Relaxed surfaces of NThP2Mg2K (P4/nmm)

Miller indices refer to the conventional cell with roughly a = 4.2 Å, c = 16.3 Å. A slab's termination, or an adsorbate's site, needn't be the most stable one. Unless it was free, the lattice is the bulk crystal's, which may come from another functional.

A (001) slab (2 K, 4 Mg, 2 N, 4 P and 2 Th atoms), relaxed in r2SCAN+rVV10:
14
Lattice="4.21 0 0 0 4.21 0 0 0 30.1339" pbc="T T F"
K 0 2.105 7.812
P 2.105 0 9.155
Mg 0 0 10.637
Mg 2.105 2.105 10.637
P 0 2.105 12.128
Th 2.105 0 13.982
N 0 0 15.067
N 2.105 2.105 15.067
Th 0 2.105 16.151
P 2.105 0 18.006
Mg 0 0 19.497
Mg 2.105 2.105 19.497
P 0 2.105 20.979
K 2.105 0 22.322

A (103) slab (8 K, 16 Mg, 8 N, 16 P and 8 Th atoms), relaxed in r2SCAN+rVV10:
56
Lattice="4.21 0 0 0 20.8981 0 0 0 28.7074" pbc="T T F"
K 0 6.98 7.478
Mg 0 3.374 7.843
P 2.105 4.648 8.399
P 0 0.959 8.761
N 0 18.277 8.879
Mg 0 12.459 8.973
Mg 2.105 2.146 9.502
Th 2.105 19.113 9.455
P 0 9.977 9.609
P 2.105 13.634 9.701
Th 0 16.173 9.781
N 2.105 17.059 10.426
K 2.105 7.583 10.494
Mg 2.105 11.109 10.474
K 0 4.494 11.063
Mg 0 1.002 11.299
N 0 15.83 12.048
P 2.105 2.176 12.172
Mg 0 9.807 12.197
P 0 19.415 12.17
Th 2.105 16.705 12.734
Th 0 13.641 12.873
P 0 7.349 13.052
P 2.105 10.99 13.149
Mg 2.105 20.643 13.055
N 2.105 14.516 13.552
Mg 2.105 8.508 13.942
K 2.105 4.948 14.022
K 0 1.957 14.685
Mg 0 19.295 14.766
N 0 13.287 15.155
P 0 16.812 15.559
Mg 0 7.16 15.652
P 2.105 20.454 15.656
Th 2.105 14.162 15.835
Th 0 11.098 15.973
P 0 4.729 16.535
P 2.105 8.387 16.538
Mg 2.105 17.995 16.51
N 2.105 11.972 16.66
Mg 2.105 5.902 17.409
K 2.105 2.411 17.644
Mg 0 16.693 18.233
K 0 20.219 18.213
N 0 10.743 18.282
Th 2.105 11.629 18.926
P 0 14.169 19.006
P 2.105 17.826 19.099
Mg 0 4.759 19.205
Th 0 8.69 19.252
Mg 2.105 15.344 19.734
N 2.105 9.526 19.828
P 2.105 5.946 19.946
P 0 2.256 20.308
Mg 2.105 3.531 20.864
K 2.105 20.823 21.23

A (102) slab (6 K, 12 Mg, 6 N, 12 P and 6 Th atoms), relaxed in r2SCAN+rVV10 with the first 14 atoms held:
42
Lattice="4.21 0 0 0 18.6578 0 0 0 25.991" pbc="T T F"
K 0 3.626 11.574
Th 0 12.94 11.567
Mg 0 9.001 11.933
N 2.105 13.908 12.056
Mg 0 0.158 12.179
P 2.105 10.333 12.607
P 2.105 1.483 12.849
P 0 6.725 13.142
P 0 16.533 13.384
Mg 2.105 8.051 13.812
N 0 12.958 13.935
Mg 2.105 17.866 14.058
K 2.105 4.582 14.417
Th 2.105 13.926 14.424
K 0 5.577 7.672
Th 0 14.68 8.113
Mg 0 10.901 8.165
Mg 0 2.033 8.449
N 2.105 15.49 8.436
P 2.105 12.209 8.616
P 2.105 3.356 8.836
P 0 8.653 9.32
P 0 18.407 9.673
Mg 2.105 9.924 9.962
Mg 2.105 1.063 10.248
N 0 14.862 10.273
K 2.105 6.5 10.606
Th 2.105 15.91 10.713
Th 0 10.956 15.278
K 0 1.709 15.385
Mg 0 7.146 15.743
N 2.105 12.004 15.718
Mg 0 16.943 16.029
P 2.105 8.459 16.318
P 2.105 18.213 16.671
P 0 4.852 17.155
P 0 14.658 17.375
Mg 2.105 6.175 17.542
N 0 11.376 17.555
Mg 2.105 15.965 17.826
Th 2.105 12.186 17.878
K 2.105 2.631 18.319

A (101) slab (6 K, 12 Mg, 6 N, 12 P and 6 Th atoms), relaxed in r2SCAN+rVV10 with the first 18 atoms held:
42
Lattice="4.21 0 0 0 17.1739 0 0 0 28.463" pbc="T T F"
P 0 1.304 11.892
Mg 0 10.81 12.124
Mg 2.105 2.751 12.258
P 2.105 12.258 12.49
K 0 5.488 12.949
N 0 15.11 13.211
Th 2.105 16.161 13.477
P 0 8.855 13.801
Mg 2.105 10.294 14.165
Mg 0 2.235 14.298
P 2.105 3.675 14.662
Th 0 13.542 14.986
N 2.105 14.594 15.252
K 2.105 7.042 15.514
P 0 0.272 15.973
Mg 0 9.778 16.205
Mg 2.105 1.719 16.339
P 2.105 11.226 16.572
P 0 1.942 7.982
Mg 2.105 3.184 8.084
K 0 6.651 8.619
N 0 15.977 9.363
Th 2.105 17.001 9.513
P 0 9.879 9.722
Mg 2.105 11.047 9.974
Mg 0 3.259 10.132
P 2.105 4.717 10.358
Th 0 14.452 11.035
N 2.105 15.507 11.25
K 2.105 8.019 11.403
K 0 4.511 17.06
N 0 14.196 17.213
Th 2.105 15.252 17.428
P 0 7.813 18.105
Mg 2.105 9.271 18.331
Mg 0 1.483 18.489
P 2.105 2.651 18.741
Th 0 12.703 18.95
N 2.105 13.727 19.1
K 2.105 5.879 19.844
Mg 0 9.346 20.379
P 2.105 10.588 20.481

A (100) slab (6 K, 12 Mg, 6 N, 12 P and 6 Th atoms), relaxed in r2SCAN+rVV10 with the first 14 atoms held:
42
Lattice="4.21 0 0 0 16.6498 0 0 0 26.1449" pbc="T T F"
N 0 0 12.02
Th 2.105 1.084 12.02
Mg 0 4.435 12.02
P 2.105 5.92 12.02
K 2.105 9.393 12.02
Mg 0 12.215 12.02
P 2.105 13.708 12.02
N 2.105 0 14.125
P 0 2.942 14.125
Mg 2.105 4.435 14.125
K 0 7.257 14.125
P 0 10.73 14.125
Mg 2.105 12.215 14.125
Th 0 15.565 14.125
K 2.105 9.341 7.5
Mg 0 4.864 7.668
P 2.105 6.078 7.711
Mg 0 12.653 7.837
P 2.105 13.887 7.961
N 0 0.292 8.076
Th 2.105 1.138 8.137
P 0 3.089 9.734
P 0 10.737 9.717
Mg 2.105 4.584 9.788
Mg 2.105 12.199 9.847
K 0 7.353 9.902
Th 0 15.521 9.906
N 2.105 0.006 9.998
N 0 16.644 16.147
Th 2.105 1.128 16.239
K 2.105 9.297 16.243
Mg 0 4.451 16.298
P 2.105 5.913 16.428
Mg 0 12.066 16.357
P 2.105 13.56 16.411
Th 0 15.512 18.008
N 2.105 16.358 18.069
P 0 2.762 18.184
Mg 2.105 3.997 18.308
P 0 10.572 18.434
Mg 2.105 11.785 18.477
K 0 7.308 18.645

A (113) slab (8 K, 16 Mg, 8 N, 16 P and 8 Th atoms), relaxed in r2SCAN+rVV10 with the first 24 atoms held:
56
Lattice="5.9538 0 0 2.9769 18.8938 0 0 0 25.7637" pbc="T T F"
Mg 2.977 1.094 11.043
Mg 5.954 1.094 11.043
K 1.488 4.284 11.065
P 7.442 11.376 11.491
N 2.977 14.672 11.57
N 5.954 14.672 11.57
P 7.442 17.968 11.649
K 4.465 6.167 12.075
Mg 2.977 9.357 12.097
Mg 5.954 9.357 12.097
Th 4.465 13.013 12.369
P 1.488 7.345 12.707
P 1.488 1.699 13.057
Th 7.442 14.925 13.394
K 4.465 2.877 13.689
Mg 2.977 18.581 13.666
Mg 5.954 18.581 13.666
P 4.465 9.969 14.115
N 2.977 13.265 14.194
N 5.954 13.265 14.194
P 4.465 16.561 14.272
K 1.488 4.76 14.698
Mg 2.977 7.95 14.721
Mg 5.954 7.95 14.721
K 4.465 5.884 7.344
P 1.488 4.619 7.705
Mg 2.862 2.741 8.454
Mg 6.068 2.741 8.454
Th 7.443 17.634 8.66
P 1.488 0.579 8.986
P 4.465 12.874 9.073
N 2.846 16.122 9.09
N 6.085 16.122 9.091
K 1.489 7.495 9.308
Mg 3.095 10.943 9.568
Mg 5.836 10.943 9.568
Th 7.442 14.333 9.794
P 4.465 8.803 10.018
P 4.465 3.089 10.37
Th 4.466 16.259 10.689
Th 7.442 11.678 15.075
P 4.465 5.955 15.394
P 4.465 0.241 15.746
Th 4.465 13.605 15.97
Mg 2.859 16.995 16.196
Mg 6.072 16.995 16.196
K 1.488 1.549 16.456
N 3.108 11.816 16.673
N 5.822 11.816 16.673
P 7.443 15.064 16.691
P 1.489 8.465 16.778
Th 4.465 10.304 17.103
Mg 2.863 6.303 17.31
Mg 6.068 6.303 17.31
P 1.488 4.425 18.059
K 4.465 3.16 18.42
